Relaxed point defects in Ni20Ti3B6 (Fm-3m)

Each is one defect in a periodic cell, named by the atoms that it adds and removes. Nearby atoms may have rearranged, and its site needn't be the most stable one. Unless it was free, the lattice is the bulk crystal's, which may come from another functional.

One interstitial C atom (B6CNi20Ti3), relaxed in r2SCAN with the lattice free:
30
Lattice="-5.2283 -0.1288 5.2283 0.0571 5.2639 5.1566 -5.1566 5.2639 -0.0571" pbc="T T T"
Ni -1.856 -0.01 1.837
Ti -2.518 2.977 2.499
B -5.161 5.242 2.688
C -3.066 1.201 3.047
Ni -0.039 3.392 3.399
Ni -6.395 3.92 3.911
Ni -6.374 6.441 3.854
Ni -3.916 6.501 3.897
Ni -3.996 4.081 3.977
Ni -3.378 1.634 5.076
B -5.146 2.706 5.127
B -2.707 5.242 5.142
B -5.148 7.653 5.129
Ti -5.168 10.47 5.149
Ni -1.781 3.422 5.184
B -7.557 5.091 5.182
Ni -3.361 8.656 5.177
Ni -6.314 3.94 6.295
Ni -6.325 6.377 6.306
Ni -3.93 3.92 6.376
Ni -3.873 6.441 6.355
Ni -5.162 1.683 6.924
Ni -8.597 5.186 6.919
Ni -5.146 8.686 6.919
B -5.201 5.091 7.538
Ti -7.716 7.735 7.697
Ni -5.037 6.898 8.516
Ni -6.938 5.186 8.578
Ni -8.635 10.079 8.616
Ni -6.886 6.946 10.3
